Relaxed structures: amorphous SiO2/HfO2 with an oxide layer of 50% Ac and 50% Ga

Each slab has the added oxide between SiO2 below and HfO2 above. Learned potentials melted, quenched and relaxed it. DFT then relaxed only its middle, for up to 12 steps.

A slab (Ac4Ga4Hf24O108Si24), relaxed in r2SCAN:
164
Lattice="10.5 0 0 0 10.5 0 0 0 30" pbc="T T F"
O 8.34 2.939 5.498
O 9.342 5.638 5.737
O 2.795 9.296 5.928
O 4.373 0.968 6.086
O 0.444 3.66 6.096
O 0.24 7.899 6.062
Si 9.357 4.074 6.184
O 2.63 5.498 6.202
O 7.881 7.636 6.458
O 5.598 9.187 6.508
O 5.832 3.13 6.626
Si 9.432 7.019 6.605
Si 4.148 9.952 6.633
O 2.979 3.093 6.703
Si 1.805 4.212 6.828
O 5.072 6.774 6.796
Si 1.552 8.604 6.801
Si 4.413 2.364 6.934
Si 7.42 2.819 6.906
Si 6.339 7.835 7.072
Si 3.541 6.37 7.251
O 8.438 3.956 7.582
O 2.469 7.542 7.665
O 0.802 9.751 7.665
O 7.462 1.465 7.839
O 9.897 6.681 8.145
O 3.784 10.035 8.226
O 1.189 4.68 8.285
O 4.423 2.023 8.523
O 3.766 5.393 8.525
O 6.7 7.83 8.65
Si 0.62 0.262 8.904
O 9.77 1.144 8.89
O 1.883 1.278 8.904
Si 3.447 0.871 9.087
Si 0.252 5.694 9.146
Si 8.202 1.289 9.294
O 7.802 2.658 10.062
O 9.664 4.991 10.143
Si 4.177 5.535 10.095
O 5.733 5.915 10.163
Si 6.56 7.309 10.172
O 0.645 9.793 10.186
O 1.11 6.478 10.275
O 7.964 0.097 10.382
O 3.823 0.586 10.589
O 3.948 4.074 10.778
O 7.942 6.867 10.873
O 5.818 8.55 10.901
O 3.441 6.703 10.95
Si 8.931 5.682 11.445
Si 7.563 2.927 11.62
Si 1.954 6.802 11.623
Si 0.801 9.683 11.777
Si 8.315 0.093 11.996
O 6.007 2.909 12.044
Si 3.423 0.636 12.144
O 8.152 4.342 12.125
Si 4.472 3.412 12.161
O 1.441 8.25 12.155
O 1.853 0.288 12.29
Si 5.697 9.061 12.44
O 9.783 9.948 12.37
O 8.264 1.685 12.455
O 3.573 2.165 12.635
O 9.794 6.343 12.594
O 7.185 9.736 12.75
O 4.547 10.176 12.777
O 2.136 5.917 13.013
O 4.38 4.506 13.338
O 5.374 7.802 13.332
Si 3.147 5.241 14.105
O 7.213 6.073 14.572
Ac 9.202 7.444 14.694
Ac 7.819 3.741 15.025
O 1.881 10.407 15.028
O 2.346 4.192 15.083
Hf 5.729 7.316 15.225
O 3.882 6.089 15.288
O 10.266 2.507 15.354
Ga 0.357 0.779 15.642
O 9.689 5.199 15.599
O 7.101 8.758 15.555
O 9.457 10.089 15.636
Ga 0.596 4.073 15.79
O 7.093 1.55 16.027
O 4.268 8.626 16.239
Ga 7.749 10.344 16.284
Hf 2.617 9.652 16.658
O 5.417 4.113 16.821
Hf 3.48 4.785 17.056
O 6.398 6.605 17.055
O 1.178 8.379 17.114
O 1.282 0.909 17.324
O 1.352 4.712 17.414
Ac 5.724 1.796 18.051
Ga 6.455 5.121 18.073
O 7.077 10.159 18.133
O 3.546 3.22 18.37
O 3.758 6.19 18.41
O 3.825 10.346 18.382
Ac 5.485 8.302 18.469
O 7.471 3.669 18.567
O 9.387 6.689 18.662
O 9.555 10.165 18.673
Hf 0.16 8.39 18.817
O 10.109 3.08 18.956
Hf 0.426 1.152 19.073
Hf 0.271 5.099 19.079
O 1.274 6.903 19.619
O 6.56 6.035 19.661
O 1.375 9.749 19.677
O 7.142 1.503 20.108
Hf 8.117 10.223 20.125
Hf 8.462 3.027 20.222
O 1.908 1.594 20.299
Hf 3.201 3.157 20.325
O 1.772 4.624 20.307
Hf 3.071 6.411 20.311
Hf 3.145 10.332 20.287
Hf 8.182 6.849 20.366
O 7.048 8.557 20.37
O 3.921 8.353 20.61
O 4.387 1.454 20.744
O 9.319 4.954 20.708
O 9.565 8.445 20.737
O 9.572 1.316 20.77
O 4.295 4.848 20.836
O 3.089 3.157 22.429
O 8.341 3.156 22.42
O 3.091 6.656 22.431
O 8.342 6.656 22.419
O 3.089 10.158 22.43
O 8.34 10.157 22.42
O 0.368 3.154 22.62
O 5.615 3.152 22.625
O 0.369 6.654 22.618
O 5.615 6.651 22.623
O 0.367 10.152 22.621
O 5.615 10.152 22.625
Hf 4.502 1.403 22.917
Hf 9.754 1.403 22.905
Hf 4.502 4.902 22.916
Hf 9.754 4.903 22.904
Hf 4.503 8.402 22.915
Hf 9.755 8.402 22.904
Hf 1.837 3.152 24.012
Hf 7.091 3.151 24.007
Hf 1.837 6.652 24.012
Hf 7.091 6.651 24.006
Hf 1.837 10.151 24.013
Hf 7.091 10.151 24.007
O 0.691 1.402 24.433
O 3.131 1.405 24.389
O 5.944 1.401 24.438
O 8.384 1.405 24.377
O 0.69 4.903 24.434
O 3.131 4.902 24.388
O 5.944 4.902 24.438
O 8.384 4.904 24.375
O 0.69 8.401 24.434
O 3.132 8.405 24.386
O 5.944 8.401 24.438
O 8.383 8.404 24.374

A slab (Ac4Ga4Hf24O108Si24), relaxed in r2SCAN:
164
Lattice="10.5 0 0 0 10.5 0 0 0 29" pbc="T T F"
O 6.88 1.986 5.191
O 9.453 3.037 5.18
O 0.9 5.006 5.284
O 8.8 5.603 5.405
O 7.811 8.13 5.426
O 8.746 0.333 5.564
O 3.539 5.602 5.582
O 6.226 5.941 5.684
O 4.389 0.881 5.843
Si 8.409 1.913 5.767
Si 9.922 4.499 5.8
O 1.839 7.519 5.795
O 4.967 3.49 5.889
Si 2.026 5.938 6.048
Si 7.684 6.596 6.027
Si 5.539 1.998 6.114
O 10.185 8.838 6.113
O 2.057 10.131 6.095
Si 4.941 5.082 6.2
Si 8.664 9.329 6.174
Si 1.22 8.806 6.537
Si 3.386 0.126 6.885
O 8.416 2.32 7.338
O 10.035 4.465 7.429
O 1.813 5.718 7.649
O 7.998 6.759 7.642
O 3.985 9.291 7.57
O 5.978 1.661 7.659
O 8.048 9.364 7.694
O 4.933 5.23 7.804
O 3.024 1.074 8.128
O 1.68 3.224 8.226
O 1.264 8.725 8.159
Si 0.859 4.606 8.343
O 5.887 7.891 8.353
Si 7.259 2.281 8.453
Si 7.469 8.053 8.494
Si 4.512 8.521 8.871
Si 2.844 2.437 8.989
O 6.79 3.712 9.071
O 4.258 3.165 9.179
Si 5.304 4.423 9.157
O 3.483 7.346 9.245
O 10.323 0.186 9.554
O 7.813 1.27 9.61
Si 0.859 9.385 9.599
O 0.562 4.777 9.912
O 7.984 7.854 9.998
O 4.737 9.441 10.184
O 2.151 9.836 10.446
Si 9.041 0.661 10.485
O 5.157 5.333 10.479
O 0.09 8.255 10.503
O 2.248 2.625 10.558
Ga 3.683 6.429 10.777
Si 1.513 4.062 11.024
Si 9.063 8.276 11.134
Si 3.522 9.445 11.288
O 8.69 9.858 11.399
O 9.335 1.867 11.542
O 2.56 5.161 11.548
O 3.296 7.914 11.906
O 0.608 3.598 12.251
O 3.821 0.057 12.36
O 9.159 7.311 12.403
Si 10.164 2.395 12.816
Ac 3.529 2.221 13.152
O 0.609 1.175 13.343
Ac 1.186 7.454 13.543
O 5.46 3.862 13.903
Ac 8.171 5.49 13.908
O 9.413 3.094 14.06
O 6.02 6.769 14.174
Ga 4.707 5.493 14.256
O 3.09 6.276 14.297
O 10.429 5.601 14.52
O 2.115 3.357 14.624
O 2.447 0.098 14.739
Si 0.887 0.502 14.822
O 0.006 9.616 14.888
O 8.01 7.996 15.08
O 5.375 9.134 15.145
O 4.691 1.588 15.322
Si 6.385 7.887 15.342
Hf 0.501 3.827 15.463
Hf 4.052 10.349 15.926
O 0.575 1.549 16.015
Hf 5.71 3.281 16.004
O 4.5 5.069 16.094
O 2.139 7.985 16.121
O 7.077 4.713 16.243
Ga 2.965 6.261 16.204
Hf 9.226 9.018 16.358
O 1.469 5.281 16.625
O 6.222 7.348 16.849
O 7.662 10.003 16.849
O 7.105 2.055 16.892
O 10.241 3.45 17.523
O 9.794 7.493 17.466
Si 6.836 0.645 17.591
O 2.758 10.323 17.579
O 5.263 0.187 17.684
Hf 5.787 5.68 17.824
O 0.126 10.016 17.764
O 3.862 6.664 17.885
Hf 1.51 8.582 17.879
O 2.303 3.123 18.001
O 5.184 3.588 17.988
Hf 1.052 1.446 18.209
Hf 1.058 4.716 18.475
O 7.587 5.689 18.866
O 1.253 6.816 18.919
O 7.465 0.783 19.097
Ac 8.368 3.188 19.17
Hf 9.108 6.812 19.27
Hf 3.977 10.403 19.408
Hf 3.802 3.199 19.456
O 2.609 1.373 19.62
O 2.76 8.716 19.581
Hf 3.209 6.654 19.734
O 10.409 1.813 19.763
O 8.547 8.595 19.756
O 2.464 4.787 19.922
O 10.079 5.08 19.892
O 4.976 5.326 19.897
O 5.083 1.649 20.047
O 5.54 9.011 19.999
Ga 7.273 9.773 20.077
O 3.903 3.404 21.621
O 9.152 3.399 21.613
O 3.903 6.904 21.62
O 9.151 6.902 21.613
O 3.904 10.406 21.621
O 9.153 10.404 21.617
O 1.183 3.405 21.808
O 6.432 3.406 21.815
O 1.182 6.903 21.813
O 6.432 6.907 21.82
O 1.183 10.403 21.812
O 6.433 10.408 21.815
Hf 0.068 1.653 22.094
Hf 5.317 1.657 22.104
Hf 0.07 5.152 22.095
Hf 5.32 5.156 22.105
Hf 0.07 8.653 22.097
Hf 5.321 8.658 22.103
Hf 2.654 3.403 23.204
Hf 7.908 3.404 23.202
Hf 2.656 6.903 23.205
Hf 7.91 6.904 23.205
Hf 2.656 10.403 23.204
Hf 7.907 10.406 23.204
O 1.511 1.656 23.62
O 3.953 1.654 23.581
O 6.762 1.657 23.629
O 9.205 1.654 23.573
O 1.511 5.153 23.625
O 3.954 5.155 23.579
O 6.764 5.155 23.631
O 9.206 5.152 23.57
O 9.206 8.649 23.573
O 1.511 8.655 23.627
O 3.954 8.653 23.576
O 6.764 8.66 23.63

A slab (Ac4Ga4Hf24O108Si24), relaxed in r2SCAN:
164
Lattice="10.5 0 0 0 10.5 0 0 0 30" pbc="T T F"
O 8.882 0.385 5.432
O 0.942 1.291 5.525
O 6.196 0.616 5.744
O 3.593 0.827 5.659
O 0.524 9.231 5.654
O 0.556 6.672 5.886
Si 10.387 0.167 6.012
O 7.774 2.646 6.225
O 2.601 3.229 6.167
Si 7.65 1.052 6.278
Si 2.325 1.642 6.268
O 9.667 4.363 6.383
O 2.803 8.039 6.391
Si 1.197 8.036 6.507
Si 4.857 0.524 6.643
O 7.023 5.058 6.648
O 5.389 7.23 6.574
Si 8.195 3.984 7.004
O 4.294 5.002 6.979
Si 0.125 5.529 6.953
Si 5.708 5.776 7.236
Si 4.173 8.086 7.251
O 4.696 9.592 7.344
Si 2.924 4.26 7.382
O 10.269 0.291 7.622
O 1.544 5.079 7.613
O 7.701 0.554 7.83
O 2.305 1.253 7.871
O 4.858 1.587 7.9
O 9.619 6.216 8.046
O 0.794 8.129 8.104
O 8.791 8.791 8.526
Si 8.999 10.402 8.532
O 8.339 3.732 8.601
O 3.883 7.493 8.745
Si 3.509 1.893 8.778
O 3.242 3.494 8.787
O 5.988 5.991 8.823
Si 9.894 7.629 8.783
Si 4.91 6.777 9.847
O 9.52 0.079 10.052
O 3.572 1.178 10.218
Si 8.163 3.905 10.211
O 10.227 7.773 10.339
O 6.302 10.257 10.592
O 9.095 5.157 10.709
O 3.882 5.839 10.7
O 8.781 2.568 10.911
O 5.804 7.729 10.862
O 6.66 4.055 10.953
Si 9.812 9.233 10.952
Ga 4.995 0.712 11.264
O 1.181 5.678 11.372
O 2.645 3.506 11.5
O 8.319 8.803 11.544
Si 2.712 5.089 11.597
Si 6.664 8.985 11.577
Si 10.214 5.285 11.899
O 0.375 9.64 12.061
Ac 2 1.486 12.515
Si 9.052 2.624 12.536
O 10.194 3.817 12.65
Si 6.516 4.151 12.612
O 4.427 1.05 12.878
O 7.057 5.632 13.004
O 7.555 2.995 13.137
O 9.643 6.31 13.068
O 6.47 9.405 13.117
O 9.675 1.359 13.243
O 3.058 5.49 13.158
O 5.145 3.936 13.469
Ac 9.265 9.488 13.913
Si 8.279 6.02 13.985
Si 3.693 4.398 14.163
O 2.74 3.088 14.356
O 8.066 7.406 14.784
O 2.491 0.286 15.025
Ac 5.783 0.715 15.063
O 8.57 4.903 15.092
O 3.828 5.128 15.63
O 2.584 7.476 15.755
O 0.26 8.802 15.866
O 8.012 9.842 15.907
O 7.553 2.533 16.031
Ga 2.069 9.264 16.001
Hf 2.099 2.088 16.092
O 0.58 3.495 16.117
O 5.377 9.064 16.32
O 0.315 0.947 16.417
O 4.263 2.119 16.375
Ac 10.413 6.037 16.463
Ga 7.245 4.258 16.582
Si 3.271 6.314 16.636
Hf 7.151 8.077 16.568
Hf 9.473 2.441 16.868
O 6.845 6.049 16.872
Ga 9.696 9.886 17.047
O 8.925 7.994 17.627
O 8.823 4.296 17.665
O 2.089 5.79 17.681
O 4.387 6.784 17.683
O 2.717 9.628 17.768
O 8.706 0.815 17.889
O 2.493 2.518 18.045
O 5.862 3.986 18.088
O 5.516 0.582 18.226
Hf 4.6 2.322 18.306
Hf 4.79 9.233 18.253
O 6.391 8.024 18.563
Hf 5.934 5.961 18.751
O 0.029 9.654 18.808
O 10.374 2.622 18.876
O 10.329 6.108 18.998
Hf 9.508 7.972 19.6
Hf 9.33 4.335 19.658
Hf 1.964 9.656 19.726
Hf 9.368 0.892 19.752
O 3.457 1.019 19.831
O 3.447 4.38 19.788
O 7.734 5.896 19.847
Hf 1.867 5.967 19.756
O 3.628 8.238 19.762
Hf 1.801 2.582 19.908
O 8.101 2.64 20.075
O 8.256 9.612 20.139
O 1.044 7.878 20.226
O 0.887 0.841 20.425
O 0.861 4.36 20.41
O 5.371 6.167 20.894
O 5.377 2.655 21.009
O 5.413 9.678 21.068
O 8.807 4.487 21.642
O 2.925 6.195 21.65
O 8.858 7.675 21.571
Hf 4.417 0.903 21.691
O 8.746 0.92 21.712
O 2.923 2.682 21.73
Hf 4.36 4.376 21.652
Hf 4.384 7.956 21.668
O 2.918 9.672 21.709
Hf 7.309 2.654 21.972
Hf 7.308 6.157 21.971
Hf 7.309 9.655 21.975
O 6.419 0.904 22.597
O 0.394 2.645 22.628
O 6.42 4.405 22.59
O 0.393 6.15 22.631
O 6.418 7.904 22.598
O 0.393 9.649 22.64
Hf 9.831 0.902 23.344
Hf 9.832 4.403 23.331
Hf 9.831 7.903 23.34
O 3.471 0.901 23.517
O 3.473 4.404 23.516
O 3.475 7.903 23.528
Hf 2.145 2.65 23.564
Hf 2.146 6.151 23.566
Hf 2.146 9.648 23.57
O 8.617 2.652 23.691
O 8.615 6.147 23.687
O 8.614 9.649 23.697
O 1.105 0.903 24.413
O 1.106 4.398 24.404
O 1.104 7.897 24.412

A slab (Ac4Ga4Hf24O108Si24), relaxed in r2SCAN:
164
Lattice="10.5 0 0 0 10.5 0 0 0 29" pbc="T T F"
O 8.595 2.858 5.06
O 0.786 3.398 5.236
O 10.207 0.818 5.324
O 5.875 2.416 5.381
O 2.65 5.409 5.398
O 3.262 2.797 5.534
O 3.583 8.041 5.608
O 1.741 9.798 5.6
Si 10.053 2.413 5.662
O 4.184 0.282 5.82
Si 2.167 3.931 5.939
Si 7.246 3.088 5.961
O 9.866 8.601 6.018
Si 4.482 1.883 6.065
Si 0.245 10.005 6.134
O 7.181 4.684 6.243
O 5.073 6.066 6.172
Si 3.532 6.531 6.212
O 7.477 7.368 6.21
Si 3.209 9.513 6.195
Si 6.567 6.095 6.746
Si 8.673 8.107 7.042
O 10.048 2.59 7.272
O 7.49 2.323 7.37
O 2.063 4.099 7.573
O 4.572 2.184 7.654
O 2.935 6.519 7.732
O 0.291 10.341 7.724
O 3.147 9.309 7.798
O 8.343 9.506 7.837
Si 8.811 2.454 8.292
O 8.938 7.068 8.311
O 6.499 6.269 8.367
Si 4.003 0.672 8.499
Si 2.335 5.307 8.644
Si 9.527 10.202 8.734
O 9.015 1.145 9.182
O 8.78 3.678 9.334
Si 7.667 6.798 9.312
O 5.249 0.122 9.372
O 0.982 5.727 9.421
O 2.86 1.262 9.466
O 3.435 4.895 9.764
O 7.029 8.091 10.02
O 9.848 9.445 10.121
O 8.045 5.803 10.501
Si 8.635 4.335 10.801
Si 5.637 0.341 10.966
Si 0.617 5.865 10.99
O 7.021 1.124 11.114
Si 2.876 1.512 11.094
Si 3.22 4.581 11.338
O 0.175 7.381 11.296
O 2.649 3.078 11.474
O 10.103 4.699 11.458
O 4.361 1.101 11.61
Si 6.81 8.193 11.629
Si 9.79 8.746 11.573
O 1.757 0.588 11.737
O 7.732 3.513 11.829
O 2.008 5.611 11.837
O 5.738 9.417 11.767
O 8.33 8.413 12.137
O 4.484 4.894 12.238
O 9.383 1.637 12.345
Si 7.797 1.938 12.336
O 6.182 6.89 12.286
Ac 2.408 8.376 12.849
O 0.006 9.523 12.801
Ga 0.37 0.871 12.97
Si 5.259 5.942 13.253
O 6.98 1.637 13.675
O 4.179 6.971 13.903
O 0.858 7.256 13.99
O 6.116 5.087 14.271
O 1.369 1.399 14.393
O 7.322 9.15 14.568
O 3.109 9.872 14.637
Ac 0.722 5.065 14.894
Ga 7.441 0.432 14.994
O 9.007 5.801 15.035
Si 2.046 0.342 15.44
O 9.082 1.025 15.477
Ac 9.624 8.258 15.451
Ga 7.353 5.289 15.592
Ac 5.196 8.691 15.612
O 0.905 9.86 16.098
O 6.612 6.784 16.488
O 6.476 0.064 16.595
Ga 9.006 2.432 16.596
O 0.139 3.331 16.591
O 0.86 6.71 16.551
O 7.551 3.768 16.704
O 2.616 0.929 16.86
Hf 1.411 10.251 18.132
O 8.153 1.719 18.151
O 2.46 5.093 18.165
O 2.54 8.489 18.197
O 5.209 8.698 18.215
O 5.26 5.019 18.311
O 10.451 8.693 18.257
Hf 1.148 3.488 18.395
Hf 1.256 6.848 18.439
O 0.381 1.526 18.486
O 5.55 1.717 18.529
O 10.458 5.113 18.466
Hf 6.369 6.878 18.47
Hf 6.699 3.453 18.638
Hf 6.625 10.385 18.578
O 7.715 8.397 18.733
O 7.679 5.516 19.02
O 2.875 0.033 19.626
O 2.845 3.107 19.598
Hf 3.855 5.034 19.747
Hf 3.859 8.601 19.789
Hf 4.122 1.604 19.93
Hf 9.364 1.58 19.857
Hf 9.32 8.788 19.899
Hf 9.278 5.004 19.997
O 2.772 6.805 20.027
O 8.095 10.497 20.018
O 8.106 3.277 20.087
O 0.143 3.37 20.31
O 5.297 6.929 20.27
O 10.291 6.917 20.292
O 5.336 10.3 20.318
O 5.308 3.446 20.381
O 0.116 10.325 20.36
O 4.148 1.623 22.007
O 9.399 1.629 22.001
O 4.145 5.127 22.005
O 9.393 5.129 22.002
O 4.147 8.627 22.008
O 9.396 8.621 22.005
O 1.424 1.622 22.203
O 6.676 1.623 22.194
O 1.422 5.124 22.207
O 6.672 5.123 22.195
O 1.424 8.617 22.206
O 6.674 8.624 22.196
Hf 0.31 3.373 22.489
Hf 5.558 3.373 22.486
Hf 0.308 6.87 22.495
Hf 5.558 6.873 22.485
Hf 0.311 10.371 22.488
Hf 5.557 10.374 22.489
Hf 2.895 1.621 23.593
Hf 8.145 1.623 23.584
Hf 2.896 5.121 23.593
Hf 8.142 5.123 23.586
Hf 2.896 8.62 23.595
Hf 8.143 8.622 23.587
O 1.747 3.372 24.019
O 4.189 3.372 23.959
O 6.995 3.373 24.012
O 9.436 3.375 23.957
O 1.749 6.87 24.025
O 4.191 6.873 23.961
O 6.996 6.874 24.01
O 9.437 6.872 23.966
O 1.747 10.369 24.018
O 4.189 10.375 23.964
O 6.997 10.374 24.013
O 9.437 10.376 23.955

A slab (Ac4Ga4Hf24O108Si24), relaxed in r2SCAN:
164
Lattice="10.5 0 0 0 10.5 0 0 0 29" pbc="T T F"
O 2.804 2.815 5.318
O 8.186 3.61 5.3
O 4.209 0.537 5.529
O 5.684 2.677 5.466
O 0.268 4.088 5.639
O 9.304 6.249 5.556
O 7.726 0.898 5.684
O 0.856 7.983 5.741
Si 4.201 2.12 5.891
Si 7.235 2.443 5.974
Si 9.264 4.665 5.973
O 3.549 8.567 6.049
O 8.827 8.846 5.982
O 6.186 9.282 5.962
Si 1.425 3.113 6.21
Si 9.853 7.605 6.292
Si 4.667 9.713 6.35
Si 7.643 9.903 6.375
O 0.707 1.694 6.604
Si 2.077 8.446 6.725
O 1.689 9.894 7.329
O 4.124 2.274 7.497
O 8.797 4.752 7.527
O 7.365 2.613 7.596
O 1.978 3.761 7.595
Si 0.971 0.713 7.887
O 10.065 7.369 7.919
O 4.688 10.034 7.939
O 2.145 7.383 7.957
O 7.71 10.076 7.986
Si 2.926 2.761 8.464
Si 7.881 3.848 8.514
O 10.11 0.345 8.649
O 1.993 1.491 8.894
Si 0.854 7.152 8.922
O 6.702 4.717 9.209
Si 7.453 10.221 9.53
O 0.945 5.734 9.63
Si 4.597 10.039 9.622
O 8.77 3.158 9.701
O 3.429 3.662 9.662
O 0.597 8.426 9.87
O 6.106 9.392 9.985
Si 10.365 9.861 10.004
O 7.257 1.178 10.136
O 3.319 9.261 10.292
O 8.769 9.607 10.318
O 4.599 0.946 10.5
Si 6.479 4.911 10.826
Si 8.029 2.359 10.917
O 0.947 10.484 11.042
Si 3.57 4.168 11.18
O 4.925 5.04 11.227
Si 0.848 5.281 11.205
O 6.982 3.472 11.496
O 7.352 6.063 11.475
O 0.023 4.012 11.605
Si 2.281 9.638 11.567
O 2.42 5.177 11.714
O 0.101 6.565 11.875
O 3.513 2.816 12.047
Si 4.189 1.353 12.074
O 8.791 1.724 12.193
Ac 7.69 8.422 12.342
O 3.125 0.181 12.511
O 1.948 8.348 12.496
O 9.887 8.768 12.955
Si 0.504 7.68 13.057
Ac 8.826 4.706 13.181
O 5.273 1.398 13.271
O 5.985 8.896 13.769
Si 8.664 1.576 13.877
O 7.425 2.624 14.171
O 8.356 0.073 14.315
O 7.981 6.779 14.274
O 0.552 6.711 14.358
O 9.983 2.253 14.506
Si 5.793 2.442 14.554
O 5.026 3.822 14.574
Ac 3.04 5.858 15.019
Ga 6.44 7.571 14.991
Ac 4.239 9.818 15.418
O 9.323 4.787 15.479
O 4.791 7.286 15.482
O 5.816 1.431 15.836
O 2.389 8.319 15.772
Ga 10.407 3.399 15.893
Ga 8.689 9.751 15.942
O 1.478 4.343 15.976
Hf 9.329 6.756 15.98
O 10.111 8.628 16.086
O 7.476 8.314 16.331
O 8.33 0.242 17.39
O 2.877 6.217 17.486
Hf 1.454 8.395 17.472
O 2.933 10.486 17.491
O 8.275 6.122 17.556
O 0.288 6.595 17.6
O 0.073 2.842 17.661
O 7.901 3.129 17.69
O 5.595 9.908 17.714
Hf 6.648 1.451 17.897
O 2.643 2.992 17.887
O 5.435 3.216 17.866
O 5.708 6.605 17.964
O 0.42 10.124 17.966
Hf 1.573 4.763 18.058
Ga 6.549 8.296 18.136
Hf 6.757 4.804 18.248
Hf 1.566 1.31 18.301
O 2.891 8.33 19.018
O 8.135 8.379 19.083
Hf 4.062 6.588 19.219
Hf 4.095 10.054 19.234
Hf 9.315 10.101 19.245
Hf 9.194 3.013 19.293
Hf 4.057 3.083 19.334
Hf 9.384 6.591 19.286
O 8.059 1.313 19.534
O 5.394 1.29 19.588
O 0.143 4.813 19.602
O 2.907 4.851 19.592
O 8.105 4.805 19.705
O 0.048 8.26 19.748
O 2.886 1.247 19.758
O 0.113 1.386 19.778
O 5.384 4.833 19.786
O 5.335 8.355 19.771
O 4.221 3.063 21.4
O 9.471 3.071 21.403
O 4.226 6.569 21.399
O 9.474 6.567 21.404
O 4.224 10.074 21.403
O 9.475 10.067 21.404
O 1.499 3.068 21.599
O 6.749 3.066 21.597
O 1.502 6.567 21.593
O 6.752 6.569 21.6
O 1.501 10.067 21.601
O 6.754 10.068 21.594
Hf 0.387 1.317 21.887
Hf 5.635 1.316 21.887
Hf 0.385 4.818 21.888
Hf 5.638 4.817 21.883
Hf 0.387 8.316 21.888
Hf 5.639 8.319 21.885
Hf 2.973 3.066 22.986
Hf 8.22 3.066 22.987
Hf 2.973 6.566 22.982
Hf 8.224 6.567 22.99
Hf 2.973 10.067 22.989
Hf 8.223 10.067 22.987
O 1.825 1.318 23.415
O 4.266 1.319 23.363
O 7.073 1.317 23.413
O 9.514 1.32 23.358
O 1.826 4.82 23.413
O 4.268 4.816 23.353
O 7.075 4.817 23.412
O 9.517 4.819 23.363
O 1.826 8.315 23.413
O 4.268 8.319 23.355
O 7.076 8.321 23.415
O 9.518 8.317 23.36

A slab (Ac4Ga4Hf24O108Si24), relaxed in r2SCAN:
164
Lattice="10.5 0 0 0 10.5 0 0 0 29" pbc="T T F"
O 7.322 1.73 5.21
O 6.641 9.567 5.29
O 9.236 10.458 5.318
O 0.609 8.67 5.435
O 7.77 4.581 5.527
O 7.495 7.1 5.476
O 1.306 0.767 5.678
O 10.034 6.24 5.741
Si 7.697 0.242 5.762
O 2.22 6.694 5.935
O 4.83 7.526 5.877
Si 6.352 8.117 6.021
Si 0.179 10.134 5.973
O 3.028 2.708 6.149
Si 7.357 3.101 6.116
Si 8.454 5.959 6.118
O 4.219 4.967 6.238
Si 0.727 7.261 6.235
Si 3.73 6.478 6.502
O 5.844 3.1 6.734
Si 1.938 1.7 6.85
Si 4.263 3.494 6.904
O 8.655 2.882 7.045
O 7.672 0.173 7.396
O 6.643 8.289 7.604
O 0.143 10.117 7.603
O 0.671 2.4 7.651
O 8.443 6.073 7.751
O 0.541 7.594 7.836
O 2.887 0.908 7.937
O 3.634 6.554 8.099
Si 9.725 2.888 8.232
Si 7.491 9.409 8.405
O 3.903 3.24 8.497
Si 0.024 8.908 8.684
O 10.012 4.357 8.867
O 8.921 8.799 8.885
Si 3.534 1.754 9.167
Si 8.82 5.394 9.208
O 4.926 1.016 9.416
Si 3.299 5.966 9.545
O 9.218 2.107 9.58
O 6.822 9.87 9.783
O 0.901 9.467 9.87
O 7.808 4.322 10.006
O 2.154 5.035 9.954
O 9.33 6.536 10.223
O 2.583 1.88 10.412
Si 6.004 0.559 10.496
Si 8.168 2.818 10.645
O 4.351 6.515 10.592
O 6.893 1.878 10.819
O 1.149 7.409 11.264
Si 1.441 9.017 11.317
O 3.021 9.25 11.374
Ac 1.26 3.329 11.574
Si 10.201 6.743 11.593
O 5.317 10.491 11.823
O 8.976 2.861 12.081
Si 4.519 6.543 12.236
O 10.29 5.335 12.337
O 0.58 9.807 12.432
Si 4.207 9.513 12.459
O 5.783 5.6 12.653
O 9.554 7.737 12.69
O 4.948 8.046 12.688
O 4.08 3.556 12.895
O 8.352 9.97 12.922
O 3.182 6.093 12.993
Si 9.751 9.274 13.295
O 6.866 3.362 13.434
Si 5.466 4.142 13.44
Si 8.412 2.955 13.697
O 3.607 10.045 13.82
O 1.593 3.154 14.004
Ga 9.711 5.744 14.174
Ga 7.524 0.119 14.42
Hf 2.88 4.628 14.356
O 8.736 1.596 14.523
O 9.236 4.023 14.541
O 5.953 0.966 14.576
O 0.994 5.923 14.668
O 10.149 9.509 14.847
O 4.985 4.678 14.914
O 8.526 6.767 15.051
Ac 6.083 6.942 15.451
Hf 4.601 10.481 15.519
Ac 0.751 1.441 15.662
O 7.08 9.29 15.674
O 3.275 1.334 16.088
O 4.236 8.522 16.081
O 2.84 5.209 16.299
Ga 1.283 6.224 16.397
Ac 9.008 8.458 16.941
O 10.299 6.188 17.545
O 1.882 7.506 17.512
O 7.455 6.319 17.558
O 10.01 0.254 17.657
O 10.234 3.134 17.742
O 2.298 10.22 17.845
O 4.925 10.36 17.767
O 2.38 3.13 17.864
O 4.92 3.147 17.878
O 7.753 3.139 17.87
O 4.732 6.615 17.87
Hf 3.577 8.541 18.025
Hf 3.693 4.759 18.118
Hf 3.515 1.467 18.195
Hf 8.783 4.846 18.182
Ga 8.975 1.695 18.364
O 7.253 8.539 18.922
O 7.397 1.187 19.267
Hf 6.283 3.124 19.346
O 2.115 5.155 19.322
Hf 6.255 6.695 19.261
Hf 0.998 3.257 19.36
Hf 0.949 6.902 19.366
Hf 6.166 10.128 19.387
Hf 0.905 10.222 19.351
O 10.113 8.476 19.636
O 2.075 1.446 19.658
O 7.383 4.945 19.652
O 2.171 8.486 19.713
O 4.874 1.462 19.835
O 4.89 4.9 19.807
O 10.077 4.928 19.805
O 4.84 8.456 19.762
O 10.093 1.553 19.876
O 0.754 3.208 21.47
O 6.003 3.213 21.463
O 0.756 6.714 21.469
O 6.004 6.71 21.461
O 0.756 10.21 21.474
O 6.005 10.21 21.463
O 3.473 3.211 21.655
O 8.728 3.212 21.663
O 3.478 6.712 21.663
O 8.726 6.714 21.658
O 3.477 10.214 21.656
O 8.73 10.211 21.663
Hf 4.593 1.463 21.942
Hf 4.591 4.961 21.945
Hf 9.841 4.964 21.948
Hf 4.594 8.463 21.943
Hf 9.845 1.462 21.955
Hf 9.845 8.461 21.954
Hf 7.254 3.211 23.049
Hf 7.254 6.711 23.048
Hf 7.257 10.21 23.049
Hf 2.007 3.21 23.053
Hf 2.007 6.711 23.054
Hf 2.012 10.211 23.055
O 0.713 1.462 23.431
O 5.961 1.464 23.416
O 0.709 4.965 23.421
O 5.957 4.962 23.42
O 0.715 8.46 23.429
O 5.961 8.462 23.417
O 3.157 1.461 23.472
O 8.402 1.461 23.476
O 3.152 4.957 23.474
O 8.399 4.964 23.473
O 3.158 8.464 23.472
O 8.403 8.459 23.476
